Relaxed crystal structures

Ca2Mg2NiAs3 (P63/mmc), relaxed in r2SCAN:
{"group": "P6_3/mmc", "cell": {"a": 4.201, "c": 22.575}, "sites": [["Ca", "4e", 0, 0, 0.1612], ["Mg", "4f", "1/3", "2/3", 0.5421], ["Ni", "2c", "1/3", "2/3", 0.25], ["As", "2d", "1/3", "2/3", 0.75], ["As", "4f", "1/3", "2/3", 0.0804]]}

Ca3Mg2Ni13 (R-3m), relaxed in r2SCAN:
{"group": "R-3m", "cell": {"a": 4.893, "c": 35.835}, "sites": [["Ca", "3a", 0, 0, 0], ["Ca", "6c", 0, 0, 0.4571], ["Mg", "6c", 0, 0, 0.0915], ["Ni", "6c", 0, 0, 0.2229], ["Ni", "6c", 0, 0, 0.3342], ["Ni", "9d", 0.5, 0, 0.5], ["Ni", "18h", 0.1654, 0.8346, 0.279]]}
